Relaxed structures from a DFT study of the etch step (*O)3Si(OH) + HCl(g) → (*O)3SiCl + H2O(g) (HCl replacing OH) on α-quartz SiO2(10-10) with 7.6 vicinal silanols per nm²

They can include metastable forms, forms that only their symmetry keeps from distorting, and reference structures, such as a clean host or a free molecule. Many lattices were held, and may come from another functional. Learned potentials proposed many of the starting structures, and made any amorphous part.

A slab (20 H, 70 O and 30 Si atoms), relaxed in r2SCAN+rVV10 with the first 50 atoms held:
120
Lattice="11.1211 0 0 0.9374 11.7659 0 0 0 25" pbc="T T F"
O 2.27 1.44 6
O 9.13 3.794 6
O 4.869 6.147 6
O 11.729 8.5 6
O 7.468 10.853 6
H 9.507 0.821 6.15
H 1.326 1.627 6.058
H 5.245 3.174 6.15
H 8.186 3.98 6.058
H 0.985 5.527 6.15
H 3.925 6.333 6.058
H 7.845 7.88 6.15
H 10.785 8.686 6.058
H 3.584 10.234 6.15
H 6.524 11.04 6.058
O 10.154 1.363 6.607
O 5.893 3.716 6.607
O 1.633 6.069 6.607
O 8.493 8.422 6.607
O 4.232 10.776 6.607
Si 2.844 0.477 7.166
Si 9.704 2.83 7.166
Si 5.443 5.183 7.166
Si 1.182 7.536 7.166
Si 8.042 9.889 7.166
O 4.239 1.069 7.729
O 11.099 3.422 7.729
O 6.838 5.776 7.729
O 2.577 8.129 7.729
O 9.437 10.482 7.729
O 1.736 0.404 8.335
O 8.596 2.757 8.335
O 4.335 5.111 8.335
O 11.195 7.464 8.335
O 6.935 9.817 8.335
O 6.589 1.14 8.897
O 2.328 3.493 8.897
O 9.188 5.846 8.897
O 4.928 8.199 8.897
O 11.788 10.553 8.897
Si 5.005 1.33 9.123
Si 0.744 3.684 9.123
Si 7.604 6.037 9.123
Si 3.343 8.39 9.123
Si 10.203 10.743 9.123
Si 8.002 1.723 9.425
Si 3.741 4.076 9.425
Si 10.601 6.429 9.425
Si 6.34 8.782 9.425
Si 2.079 11.135 9.425
O 9.006 0.483 9.653
O 4.745 2.836 9.653
O 0.484 5.189 9.652
O 7.344 7.542 9.653
O 3.083 9.895 9.653
O 4.447 0.282 10.216
O 11.306 2.636 10.217
O 7.046 4.989 10.217
O 2.787 7.342 10.218
O 9.646 9.695 10.217
O 0.943 0.155 10.818
O 7.803 2.508 10.818
O 3.543 4.861 10.818
O 10.402 7.214 10.818
O 6.141 9.568 10.818
Si 0.596 1.623 11.402
Si 7.458 3.976 11.401
Si 3.199 6.329 11.402
Si 10.055 8.681 11.402
Si 5.794 11.036 11.402
O 1.913 2.199 12.148
O 8.778 4.55 12.145
O 4.519 6.904 12.147
O 11.373 9.255 12.149
O 7.11 11.612 12.15
O 10.45 1.495 12.394
O 6.194 3.85 12.397
O 1.934 6.204 12.396
O 8.787 8.555 12.392
O 4.524 10.91 12.39
O 4.267 2.296 13.389
O 11.13 4.647 13.389
O 6.867 7.001 13.399
O 2.604 9.354 13.395
O 9.464 11.709 13.393
Si 6.939 0.198 13.528
Si 2.681 2.551 13.525
Si 9.544 4.904 13.522
Si 5.28 7.259 13.527
Si 1.017 9.608 13.527
Si 9.981 0.613 13.672
Si 5.72 2.968 13.673
Si 1.462 5.32 13.672
Si 8.322 7.673 13.672
Si 4.058 10.029 13.67
O 6.757 1.754 13.901
O 2.5 4.107 13.898
O 9.363 6.46 13.892
O 5.099 8.817 13.892
O 11.956 11.165 13.897
O 2.126 1.6 14.735
O 8.988 3.955 14.733
O 4.72 6.312 14.737
O 11.583 8.659 14.738
O 7.322 11.012 14.737
H 2.821 0.04 15.011
O 10.117 1.51 15.008
H 1.191 1.66 14.991
H 9.682 2.39 15.013
O 5.849 3.866 15.009
H 8.054 4.018 14.992
H 5.413 4.745 15.013
O 1.592 6.218 15.008
H 3.785 6.374 14.992
H 1.156 7.097 15.012
O 8.463 8.571 15.007
H 10.646 8.718 14.991
H 8.025 9.449 15.014
O 4.195 10.926 15.005
H 6.386 11.071 14.992

A slab (1 Cl, 21 H, 70 O and 30 Si atoms), relaxed in r2SCAN+rVV10 with the first 50 atoms held:
122
Lattice="11.1211 0 0 0.9374 11.7659 0 0 0 25" pbc="T T F"
O 2.27 1.44 6
O 9.13 3.794 6
O 4.869 6.147 6
O 11.729 8.5 6
O 7.468 10.853 6
H 9.507 0.821 6.15
H 1.326 1.627 6.058
H 5.245 3.174 6.15
H 8.186 3.98 6.058
H 0.985 5.527 6.15
H 3.925 6.333 6.058
H 7.845 7.88 6.15
H 10.785 8.686 6.058
H 3.584 10.234 6.15
H 6.524 11.04 6.058
O 10.154 1.363 6.607
O 5.893 3.716 6.607
O 1.633 6.069 6.607
O 8.493 8.422 6.607
O 4.232 10.776 6.607
Si 2.844 0.477 7.166
Si 9.704 2.83 7.166
Si 5.443 5.183 7.166
Si 1.182 7.536 7.166
Si 8.042 9.889 7.166
O 4.239 1.069 7.729
O 11.099 3.422 7.729
O 6.838 5.776 7.729
O 2.577 8.129 7.729
O 9.437 10.482 7.729
O 1.736 0.404 8.335
O 8.596 2.757 8.335
O 4.335 5.111 8.335
O 11.195 7.464 8.335
O 6.935 9.817 8.335
O 6.589 1.14 8.897
O 2.328 3.493 8.897
O 9.188 5.846 8.897
O 4.928 8.199 8.897
O 11.788 10.553 8.897
Si 5.005 1.33 9.123
Si 0.744 3.684 9.123
Si 7.604 6.037 9.123
Si 3.343 8.39 9.123
Si 10.203 10.743 9.123
Si 8.002 1.723 9.425
Si 3.741 4.076 9.425
Si 10.601 6.429 9.425
Si 6.34 8.782 9.425
Si 2.079 11.135 9.425
O 4.749 2.839 9.647
O 9.007 0.483 9.653
O 0.483 5.189 9.653
O 7.343 7.543 9.656
O 3.083 9.895 9.656
O 11.323 2.634 10.222
O 7.073 4.991 10.225
O 2.79 7.334 10.205
O 9.624 9.687 10.198
O 4.466 0.297 10.255
O 0.95 0.15 10.82
O 7.819 2.517 10.819
O 3.51 4.839 10.819
O 10.391 7.209 10.817
O 6.1 9.568 10.819
Si 0.641 1.628 11.402
Si 7.551 4.002 11.403
Si 3.211 6.322 11.383
Si 10.056 8.685 11.383
Si 5.858 11.048 11.432
O 1.983 2.175 12.117
O 8.908 4.565 12.092
O 4.578 6.828 12.079
O 11.396 9.27 12.069
O 7.247 11.564 12.078
O 10.526 1.535 12.431
O 1.96 6.264 12.398
O 8.823 8.57 12.414
O 6.335 3.948 12.463
O 4.688 10.977 12.569
O 2.684 9.299 13.128
O 4.392 2.308 13.217
O 6.946 6.899 13.306
O 9.577 11.649 13.299
Si 2.813 2.564 13.445
O 11.225 4.656 13.413
Si 5.362 7.149 13.449
Si 1.115 9.59 13.402
Si 7.058 0.172 13.463
Si 9.634 4.909 13.499
Si 5.828 2.938 13.618
Si 4.107 9.899 13.626
Si 10.066 0.572 13.652
Si 1.562 5.323 13.657
Si 8.349 7.645 13.661
O 6.902 1.75 13.779
O 2.643 4.136 13.771
O 5.176 8.713 13.783
O 0.953 11.137 13.819
O 9.427 6.461 13.893
O 11.756 8.621 14.633
O 2.382 1.69 14.74
O 9.069 3.93 14.682
O 4.815 6.213 14.674
O 7.382 11.077 14.697
H 3.881 6.283 14.937
O 10.128 1.409 15.029
H 1.456 1.591 14.997
H 9.739 2.307 15.013
O 5.852 3.718 15.046
H 8.143 4.004 14.956
H 5.455 4.617 15.043
O 1.748 6.179 15.018
H 1.338 7.07 15.019
O 8.353 8.529 15.005
H 10.858 8.726 14.978
H 7.937 9.419 14.992
H 6.842 11.625 15.328
Cl 3.841 10.596 15.509
H 4.086 1.125 15.875
O 5.007 1.054 16.171
H 5.333 1.964 16.21

A slab (1 Cl, 21 H, 70 O and 30 Si atoms), relaxed in r2SCAN+rVV10 with the first 50 atoms held:
122
Lattice="11.1211 0 0 0.9374 11.7659 0 0 0 25" pbc="T T F"
O 2.27 1.44 6
O 9.13 3.794 6
O 4.869 6.147 6
O 11.729 8.5 6
O 7.468 10.853 6
H 9.507 0.821 6.15
H 1.326 1.627 6.058
H 5.245 3.174 6.15
H 8.186 3.98 6.058
H 0.985 5.527 6.15
H 3.925 6.333 6.058
H 7.845 7.88 6.15
H 10.785 8.686 6.058
H 3.584 10.234 6.15
H 6.524 11.04 6.058
O 10.154 1.363 6.607
O 5.893 3.716 6.607
O 1.633 6.069 6.607
O 8.493 8.422 6.607
O 4.232 10.776 6.607
Si 2.844 0.477 7.166
Si 9.704 2.83 7.166
Si 5.443 5.183 7.166
Si 1.182 7.536 7.166
Si 8.042 9.889 7.166
O 4.239 1.069 7.729
O 11.099 3.422 7.729
O 6.838 5.776 7.729
O 2.577 8.129 7.729
O 9.437 10.482 7.729
O 1.736 0.404 8.335
O 8.596 2.757 8.335
O 4.335 5.111 8.335
O 11.195 7.464 8.335
O 6.935 9.817 8.335
O 6.589 1.14 8.897
O 2.328 3.493 8.897
O 9.188 5.846 8.897
O 4.928 8.199 8.897
O 11.788 10.553 8.897
Si 5.005 1.33 9.123
Si 0.744 3.684 9.123
Si 7.604 6.037 9.123
Si 3.343 8.39 9.123
Si 10.203 10.743 9.123
Si 8.002 1.723 9.425
Si 3.741 4.076 9.425
Si 10.601 6.429 9.425
Si 6.34 8.782 9.425
Si 2.079 11.135 9.425
O 9.006 0.483 9.651
O 4.747 2.836 9.654
O 0.484 5.189 9.652
O 7.343 7.542 9.655
O 3.082 9.895 9.654
O 4.414 0.275 10.192
O 11.311 2.639 10.229
O 7.058 4.982 10.211
O 2.79 7.342 10.223
O 9.656 9.698 10.223
O 0.931 0.152 10.82
O 7.818 2.506 10.822
O 3.544 4.856 10.819
O 10.417 7.222 10.818
O 6.127 9.565 10.816
Si 0.623 1.627 11.41
Si 7.532 3.993 11.389
Si 3.207 6.326 11.403
Si 10.065 8.687 11.41
Si 5.758 11.034 11.382
O 1.968 2.193 12.108
O 8.893 4.57 12.058
O 4.537 6.888 12.137
O 7.069 11.636 12.107
O 11.368 9.263 12.184
O 1.953 6.195 12.411
O 8.783 8.555 12.383
O 4.499 10.898 12.382
O 10.515 1.514 12.456
O 6.329 3.921 12.453
O 4.35 2.352 13.221
O 9.451 11.668 13.222
O 11.167 4.641 13.429
O 6.881 6.993 13.402
O 2.589 9.39 13.444
Si 6.943 0.183 13.461
Si 2.769 2.554 13.462
Si 9.582 4.913 13.481
Si 5.291 7.239 13.521
Si 9.926 0.587 13.646
Si 5.785 2.974 13.647
Si 0.998 9.61 13.575
Si 1.505 5.306 13.693
Si 8.334 7.67 13.664
Si 4.067 10.023 13.68
O 6.795 1.735 13.871
O 2.543 4.088 13.901
O 9.384 6.461 13.868
O 5.092 8.795 13.878
O 11.885 11.156 13.981
O 8.933 3.959 14.646
O 2.278 1.56 14.655
O 4.736 6.286 14.728
O 7.355 10.988 14.675
O 11.585 8.626 14.766
H 9.371 2.385 14.88
H 8.017 4.11 14.933
H 2.928 0.05 14.988
O 9.76 1.48 14.994
O 5.839 3.818 15.023
H 5.407 4.7 15.024
O 1.662 6.203 15.027
H 3.802 6.358 14.994
H 1.21 7.075 15.044
O 8.485 8.56 15.004
H 10.649 8.67 15.025
H 8.058 9.445 15.001
O 4.273 10.919 15.006
H 6.424 11.049 14.953
H 1.833 1.931 15.445
H 10.801 1.832 16.198
Cl 0.557 2.328 17.072

A slab (1 Cl, 21 H, 70 O and 30 Si atoms), relaxed in r2SCAN+rVV10 with the first 50 atoms held:
122
Lattice="11.1211 0 0 0.9374 11.7659 0 0 0 25" pbc="T T F"
O 2.27 1.44 6
O 9.13 3.794 6
O 4.869 6.147 6
O 11.729 8.5 6
O 7.468 10.853 6
H 9.507 0.821 6.15
H 1.326 1.627 6.058
H 5.245 3.174 6.15
H 8.186 3.98 6.058
H 0.985 5.527 6.15
H 3.925 6.333 6.058
H 7.845 7.88 6.15
H 10.785 8.686 6.058
H 3.584 10.234 6.15
H 6.524 11.04 6.058
O 10.154 1.363 6.607
O 5.893 3.716 6.607
O 1.633 6.069 6.607
O 8.493 8.422 6.607
O 4.232 10.776 6.607
Si 2.844 0.477 7.166
Si 9.704 2.83 7.166
Si 5.443 5.183 7.166
Si 1.182 7.536 7.166
Si 8.042 9.889 7.166
O 4.239 1.069 7.729
O 11.099 3.422 7.729
O 6.838 5.776 7.729
O 2.577 8.129 7.729
O 9.437 10.482 7.729
O 1.736 0.404 8.335
O 8.596 2.757 8.335
O 4.335 5.111 8.335
O 11.195 7.464 8.335
O 6.935 9.817 8.335
O 6.589 1.14 8.897
O 2.328 3.493 8.897
O 9.188 5.846 8.897
O 4.928 8.199 8.897
O 11.788 10.553 8.897
Si 5.005 1.33 9.123
Si 0.744 3.684 9.123
Si 7.604 6.037 9.123
Si 3.343 8.39 9.123
Si 10.203 10.743 9.123
Si 8.002 1.723 9.425
Si 3.741 4.076 9.425
Si 10.601 6.429 9.425
Si 6.34 8.782 9.425
Si 2.079 11.135 9.425
O 9.005 0.481 9.654
O 4.747 2.836 9.65
O 0.486 5.19 9.651
O 7.342 7.542 9.656
O 3.083 9.896 9.655
O 4.439 0.281 10.222
O 11.309 2.632 10.217
O 7.07 4.986 10.221
O 2.803 7.347 10.224
O 9.624 9.689 10.202
O 0.94 0.154 10.822
O 7.812 2.502 10.822
O 3.559 4.869 10.816
O 10.389 7.207 10.816
O 6.119 9.564 10.82
Si 0.681 1.648 11.398
Si 7.533 3.988 11.397
Si 3.222 6.336 11.406
Si 10.038 8.676 11.384
Si 5.818 11.042 11.403
O 2.062 2.224 12.009
O 8.896 4.535 12.082
O 11.365 9.255 12.102
O 7.171 11.614 12.078
O 4.544 6.898 12.161
O 1.949 6.235 12.392
O 8.789 8.542 12.397
O 10.619 1.573 12.498
O 6.32 3.919 12.451
O 4.617 10.934 12.489
O 9.566 11.706 13.17
O 4.388 2.299 13.262
O 2.613 9.293 13.278
Si 7.06 0.2 13.415
Si 2.794 2.553 13.424
O 11.208 4.636 13.398
O 6.888 7.007 13.436
Si 9.619 4.867 13.491
Si 1.03 9.564 13.469
Si 10.049 0.586 13.643
Si 5.296 7.229 13.554
Si 5.813 2.957 13.651
Si 1.544 5.299 13.655
Si 8.361 7.642 13.679
Si 4.033 9.976 13.651
O 6.857 1.737 13.845
O 2.624 4.116 13.787
O 9.387 6.415 13.871
O 5.077 8.785 13.943
O 11.995 11.115 13.874
O 2.141 1.701 14.618
O 7.515 10.991 14.647
O 9.052 3.89 14.674
O 11.635 8.596 14.68
H 2.471 0.795 14.765
O 4.751 6.263 14.752
O 5.893 3.786 15.036
H 8.126 3.977 14.954
O 1.714 6.172 15.01
H 3.805 6.283 14.982
H 1.266 7.043 15.021
O 8.556 8.532 15.016
H 10.709 8.656 14.973
H 8.163 9.43 15
O 3.941 10.926 14.975
O 9.938 1.334 15.073
H 9.668 2.277 15.067
H 5.46 4.665 15.051
H 6.685 11.199 15.091
H 3.283 10.76 15.672
H 11.094 0.564 16.274
Cl 1.581 11.573 17.109

A slab (1 Cl, 21 H, 70 O and 30 Si atoms), relaxed in r2SCAN+rVV10 with the first 50 atoms held:
122
Lattice="11.1211 0 0 0.9374 11.7659 0 0 0 25" pbc="T T F"
O 2.27 1.44 6
O 9.13 3.794 6
O 4.869 6.147 6
O 11.729 8.5 6
O 7.468 10.853 6
H 9.507 0.821 6.15
H 1.326 1.627 6.058
H 5.245 3.174 6.15
H 8.186 3.98 6.058
H 0.985 5.527 6.15
H 3.925 6.333 6.058
H 7.845 7.88 6.15
H 10.785 8.686 6.058
H 3.584 10.234 6.15
H 6.524 11.04 6.058
O 10.154 1.363 6.607
O 5.893 3.716 6.607
O 1.633 6.069 6.607
O 8.493 8.422 6.607
O 4.232 10.776 6.607
Si 2.844 0.477 7.166
Si 9.704 2.83 7.166
Si 5.443 5.183 7.166
Si 1.182 7.536 7.166
Si 8.042 9.889 7.166
O 4.239 1.069 7.729
O 11.099 3.422 7.729
O 6.838 5.776 7.729
O 2.577 8.129 7.729
O 9.437 10.482 7.729
O 1.736 0.404 8.335
O 8.596 2.757 8.335
O 4.335 5.111 8.335
O 11.195 7.464 8.335
O 6.935 9.817 8.335
O 6.589 1.14 8.897
O 2.328 3.493 8.897
O 9.188 5.846 8.897
O 4.928 8.199 8.897
O 11.788 10.553 8.897
Si 5.005 1.33 9.123
Si 0.744 3.684 9.123
Si 7.604 6.037 9.123
Si 3.343 8.39 9.123
Si 10.203 10.743 9.123
Si 8.002 1.723 9.425
Si 3.741 4.076 9.425
Si 10.601 6.429 9.425
Si 6.34 8.782 9.425
Si 2.079 11.135 9.425
O 9.005 0.482 9.655
O 4.744 2.835 9.653
O 0.484 5.189 9.652
O 7.344 7.543 9.655
O 3.084 9.896 9.651
O 4.455 0.283 10.222
O 11.313 2.634 10.216
O 7.032 4.984 10.205
O 2.798 7.346 10.233
O 9.637 9.689 10.204
O 0.951 0.155 10.819
O 7.794 2.504 10.818
O 3.536 4.858 10.819
O 10.406 7.212 10.819
O 6.14 9.568 10.821
Si 0.615 1.628 11.4
Si 7.452 3.977 11.392
Si 3.227 6.331 11.416
Si 10.084 8.691 11.386
Si 5.828 11.044 11.402
O 1.94 2.192 12.141
O 8.777 4.56 12.11
O 4.585 6.888 12.109
O 11.424 9.281 12.077
O 7.161 11.609 12.127
O 10.473 1.508 12.397
O 6.198 3.853 12.401
O 8.855 8.589 12.422
O 4.581 10.948 12.428
O 2.007 6.222 12.465
O 11.158 4.614 13.264
O 6.928 7.014 13.322
O 2.636 9.334 13.318
O 4.281 2.286 13.392
O 9.506 11.711 13.391
Si 6.982 0.198 13.51
Si 2.693 2.534 13.529
Si 9.585 4.885 13.468
Si 5.343 7.253 13.486
Si 1.051 9.603 13.47
Si 4.076 10.001 13.636
Si 10.026 0.608 13.668
Si 5.733 2.962 13.675
Si 1.46 5.3 13.687
Si 8.378 7.66 13.661
O 6.775 1.747 13.891
O 2.483 4.074 13.937
O 9.406 6.437 13.867
O 5.132 8.807 13.868
O 12.007 11.158 13.861
O 2.148 1.541 14.717
O 9.049 3.923 14.681
O 4.787 6.311 14.698
O 11.595 8.656 14.665
O 7.371 10.996 14.713
H 10.671 8.749 14.95
O 10.176 1.489 15.014
H 1.218 1.622 14.991
H 9.753 2.375 15.013
O 5.858 3.852 15.014
H 8.127 4.005 14.972
H 5.422 4.731 15.018
H 1.062 7.051 15.024
O 8.484 8.529 15.019
H 8.062 9.414 15.017
O 4.127 10.851 15.026
H 6.45 11.08 14.997
H 3.714 11.75 15.013
O 1.398 6.133 15.055
H 4.172 6.715 15.331
H 3.686 9.542 16.317
Cl 3.335 8.426 16.89

A slab (1 Cl, 19 H, 69 O and 30 Si atoms), relaxed in r2SCAN+rVV10 with the first 50 atoms held:
119
Lattice="11.1211 0 0 0.9374 11.7659 0 0 0 25" pbc="T T F"
O 2.27 1.44 6
O 9.13 3.794 6
O 4.869 6.147 6
O 11.729 8.5 6
O 7.468 10.853 6
H 9.507 0.821 6.15
H 1.326 1.627 6.058
H 5.245 3.174 6.15
H 8.186 3.98 6.058
H 0.985 5.527 6.15
H 3.925 6.333 6.058
H 7.845 7.88 6.15
H 10.785 8.686 6.058
H 3.584 10.234 6.15
H 6.524 11.04 6.058
O 10.154 1.363 6.607
O 5.893 3.716 6.607
O 1.633 6.069 6.607
O 8.493 8.422 6.607
O 4.232 10.776 6.607
Si 2.844 0.477 7.166
Si 9.704 2.83 7.166
Si 5.443 5.183 7.166
Si 1.182 7.536 7.166
Si 8.042 9.889 7.166
O 4.239 1.069 7.729
O 11.099 3.422 7.729
O 6.838 5.776 7.729
O 2.577 8.129 7.729
O 9.437 10.482 7.729
O 1.736 0.404 8.335
O 8.596 2.757 8.335
O 4.335 5.111 8.335
O 11.195 7.464 8.335
O 6.935 9.817 8.335
O 6.589 1.14 8.897
O 2.328 3.493 8.897
O 9.188 5.846 8.897
O 4.928 8.199 8.897
O 11.788 10.553 8.897
Si 5.005 1.33 9.123
Si 0.744 3.684 9.123
Si 7.604 6.037 9.123
Si 3.343 8.39 9.123
Si 10.203 10.743 9.123
Si 8.002 1.723 9.425
Si 3.741 4.076 9.425
Si 10.601 6.429 9.425
Si 6.34 8.782 9.425
Si 2.079 11.135 9.425
O 9.006 0.483 9.65
O 4.748 2.837 9.651
O 0.484 5.19 9.651
O 7.343 7.543 9.656
O 3.084 9.896 9.657
O 4.434 0.285 10.223
O 0.21 2.637 10.231
O 7.067 4.989 10.226
O 2.799 7.344 10.215
O 9.64 9.693 10.211
O 0.938 0.15 10.822
O 7.812 2.503 10.82
O 3.523 4.855 10.815
O 10.399 7.215 10.816
O 6.108 9.564 10.82
Si 0.681 1.639 11.413
Si 7.512 3.982 11.404
Si 3.203 6.327 11.394
Si 10.06 8.685 11.395
Si 5.825 11.046 11.398
O 2.073 2.169 12.051
O 8.862 4.532 12.11
O 4.552 6.846 12.129
O 11.387 9.257 12.127
O 7.18 11.609 12.064
O 6.27 3.881 12.428
O 1.929 6.281 12.381
O 8.803 8.562 12.401
O 10.614 1.573 12.501
O 4.625 10.948 12.499
O 9.58 11.673 13.129
O 2.637 9.325 13.301
Si 7.082 0.184 13.398
O 4.362 2.271 13.364
O 11.214 4.629 13.38
O 6.929 6.932 13.364
Si 2.772 2.588 13.456
Si 9.625 4.877 13.496
Si 5.342 7.166 13.496
Si 1.047 9.598 13.493
Si 1.537 5.323 13.634
Si 4.097 9.922 13.622
Si 10.029 0.601 13.66
Si 5.811 2.934 13.663
O 2.662 4.177 13.711
Si 8.371 7.629 13.657
O 6.865 1.72 13.826
O 9.443 6.442 13.844
O 5.151 8.739 13.834
O 0.891 11.148 13.894
O 7.529 10.979 14.629
O 2.018 1.916 14.708
O 9.051 3.949 14.709
O 4.801 6.247 14.73
O 11.666 8.628 14.709
H 2.045 0.969 14.881
H 9.592 2.3 15.043
O 5.951 3.783 15.033
H 8.114 4.016 14.957
O 1.704 6.174 15.001
H 3.854 6.263 14.955
H 1.268 7.051 15.027
O 8.48 8.499 15.013
H 10.738 8.672 14.992
H 8.106 9.405 14.983
O 9.821 1.351 15.055
H 5.516 4.66 15.053
H 6.754 11.253 15.133
Cl 4.075 10.879 15.44

A slab (1 Cl, 19 H, 69 O and 30 Si atoms), relaxed in r2SCAN+rVV10 with the first 50 atoms held:
119
Lattice="11.1211 0 0 0.9374 11.7659 0 0 0 25" pbc="T T F"
O 2.27 1.44 6
O 9.13 3.794 6
O 4.869 6.147 6
O 11.729 8.5 6
O 7.468 10.853 6
H 9.507 0.821 6.15
H 1.326 1.627 6.058
H 5.245 3.174 6.15
H 8.186 3.98 6.058
H 0.985 5.527 6.15
H 3.925 6.333 6.058
H 7.845 7.88 6.15
H 10.785 8.686 6.058
H 3.584 10.234 6.15
H 6.524 11.04 6.058
O 10.154 1.363 6.607
O 5.893 3.716 6.607
O 1.633 6.069 6.607
O 8.493 8.422 6.607
O 4.232 10.776 6.607
Si 2.844 0.477 7.166
Si 9.704 2.83 7.166
Si 5.443 5.183 7.166
Si 1.182 7.536 7.166
Si 8.042 9.889 7.166
O 4.239 1.069 7.729
O 11.099 3.422 7.729
O 6.838 5.776 7.729
O 2.577 8.129 7.729
O 9.437 10.482 7.729
O 1.736 0.404 8.335
O 8.596 2.757 8.335
O 4.335 5.111 8.335
O 11.195 7.464 8.335
O 6.935 9.817 8.335
O 6.589 1.14 8.897
O 2.328 3.493 8.897
O 9.188 5.846 8.897
O 4.928 8.199 8.897
O 11.788 10.553 8.897
Si 5.005 1.33 9.123
Si 0.744 3.684 9.123
Si 7.604 6.037 9.123
Si 3.343 8.39 9.123
Si 10.203 10.743 9.123
Si 8.002 1.723 9.425
Si 3.741 4.076 9.425
Si 10.601 6.429 9.425
Si 6.34 8.782 9.425
Si 2.079 11.135 9.425
O 4.75 2.838 9.649
O 9.005 0.482 9.65
O 0.485 5.19 9.653
O 7.342 7.543 9.657
O 3.083 9.894 9.657
O 4.435 0.287 10.223
O 11.3 2.629 10.209
O 7.068 4.989 10.224
O 2.797 7.342 10.218
O 9.654 9.693 10.218
O 0.944 0.152 10.821
O 7.813 2.504 10.821
O 3.532 4.851 10.818
O 10.405 7.213 10.818
O 6.11 9.57 10.819
Si 0.679 1.647 11.391
Si 7.523 3.985 11.401
Si 3.221 6.326 11.392
Si 10.082 8.686 11.401
Si 5.828 11.052 11.402
O 2.079 2.24 11.96
O 8.88 4.537 12.095
O 4.58 6.851 12.102
O 11.417 9.243 12.132
O 7.185 11.62 12.063
O 6.292 3.898 12.438
O 1.972 6.252 12.409
O 8.825 8.574 12.409
O 10.643 1.572 12.508
O 4.634 10.971 12.508
O 9.585 11.714 13.134
O 4.367 2.285 13.323
O 2.657 9.354 13.341
Si 7.085 0.195 13.4
Si 2.773 2.562 13.383
O 11.221 4.628 13.384
O 6.945 6.935 13.356
Si 9.632 4.884 13.485
Si 5.359 7.185 13.473
Si 1.059 9.592 13.51
Si 4.119 9.955 13.65
Si 10.048 0.61 13.673
Si 5.81 2.944 13.657
Si 1.55 5.303 13.657
Si 8.384 7.637 13.657
O 6.854 1.728 13.839
O 2.64 4.122 13.79
O 9.455 6.447 13.841
O 5.175 8.756 13.797
O 11.974 11.124 13.929
O 1.974 1.619 14.421
O 7.547 10.978 14.626
O 9.044 3.958 14.695
O 4.802 6.269 14.705
O 11.683 8.596 14.71
H 8.11 4.041 14.946
H 3.858 6.308 14.938
H 9.575 2.317 15.026
O 5.906 3.789 15.033
H 5.487 4.676 15.03
O 1.707 6.159 15.022
H 1.277 7.041 15.033
O 8.488 8.498 15.018
H 10.756 8.645 14.996
H 8.13 9.411 14.981
H 6.694 11.154 15.046
O 9.856 1.383 15.061
H 2.11 1.674 15.368
Cl 4.194 10.852 15.487

A slab (1 Cl, 19 H, 69 O and 30 Si atoms), relaxed in r2SCAN+rVV10 with the first 50 atoms held:
119
Lattice="11.1211 0 0 0.9374 11.7659 0 0 0 25" pbc="T T F"
O 2.27 1.44 6
O 9.13 3.794 6
O 4.869 6.147 6
O 11.729 8.5 6
O 7.468 10.853 6
H 9.507 0.821 6.15
H 1.326 1.627 6.058
H 5.245 3.174 6.15
H 8.186 3.98 6.058
H 0.985 5.527 6.15
H 3.925 6.333 6.058
H 7.845 7.88 6.15
H 10.785 8.686 6.058
H 3.584 10.234 6.15
H 6.524 11.04 6.058
O 10.154 1.363 6.607
O 5.893 3.716 6.607
O 1.633 6.069 6.607
O 8.493 8.422 6.607
O 4.232 10.776 6.607
Si 2.844 0.477 7.166
Si 9.704 2.83 7.166
Si 5.443 5.183 7.166
Si 1.182 7.536 7.166
Si 8.042 9.889 7.166
O 4.239 1.069 7.729
O 11.099 3.422 7.729
O 6.838 5.776 7.729
O 2.577 8.129 7.729
O 9.437 10.482 7.729
O 1.736 0.404 8.335
O 8.596 2.757 8.335
O 4.335 5.111 8.335
O 11.195 7.464 8.335
O 6.935 9.817 8.335
O 6.589 1.14 8.897
O 2.328 3.493 8.897
O 9.188 5.846 8.897
O 4.928 8.199 8.897
O 11.788 10.553 8.897
Si 5.005 1.33 9.123
Si 0.744 3.684 9.123
Si 7.604 6.037 9.123
Si 3.343 8.39 9.123
Si 10.203 10.743 9.123
Si 8.002 1.723 9.425
Si 3.741 4.076 9.425
Si 10.601 6.429 9.425
Si 6.34 8.782 9.425
Si 2.079 11.135 9.425
O 4.748 2.838 9.649
O 9.005 0.482 9.652
O 0.483 5.189 9.653
O 7.343 7.543 9.656
O 3.084 9.895 9.655
O 4.448 0.289 10.233
O 11.32 2.631 10.217
O 7.06 4.991 10.226
O 2.789 7.342 10.211
O 9.644 9.693 10.216
O 0.957 0.153 10.821
O 7.807 2.504 10.819
O 3.514 4.852 10.815
O 10.399 7.212 10.817
O 6.117 9.57 10.819
Si 0.666 1.637 11.4
Si 7.482 3.976 11.407
Si 3.19 6.324 11.391
Si 10.069 8.684 11.398
Si 5.827 11.048 11.412
O 2.018 2.208 12.078
O 8.82 4.531 12.135
O 4.539 6.845 12.119
O 11.401 9.256 12.12
O 7.179 11.606 12.102
O 10.56 1.542 12.443
O 6.223 3.855 12.41
O 1.913 6.268 12.377
O 8.818 8.563 12.411
O 4.617 10.958 12.497
O 6.922 6.928 13.339
O 2.648 9.329 13.322
O 9.546 11.714 13.282
O 4.312 2.283 13.422
O 11.183 4.623 13.392
Si 7.03 0.196 13.465
Si 2.722 2.585 13.494
Si 9.593 4.878 13.512
Si 5.336 7.183 13.477
Si 1.058 9.599 13.49
Si 1.506 5.333 13.641
Si 4.104 9.948 13.648
Si 10.046 0.609 13.662
Si 5.766 2.951 13.68
Si 8.355 7.633 13.658
O 2.616 4.177 13.76
O 5.169 8.756 13.795
O 6.817 1.738 13.868
O 9.42 6.441 13.868
O 12.007 11.147 13.881
O 2.071 1.756 14.71
O 9.026 3.939 14.724
O 4.79 6.276 14.719
O 11.651 8.637 14.703
O 7.462 10.992 14.685
H 1.134 1.817 14.938
O 10.087 1.462 15.03
H 9.669 2.35 15.02
O 5.938 3.834 15.024
H 8.087 4.001 14.969
H 5.501 4.712 15.038
O 1.654 6.196 15
H 3.846 6.304 14.951
H 1.223 7.077 15.017
O 8.44 8.504 15.014
H 10.725 8.7 14.985
H 8.054 9.406 14.991
H 6.588 11.15 15.069
Cl 4.138 10.867 15.458
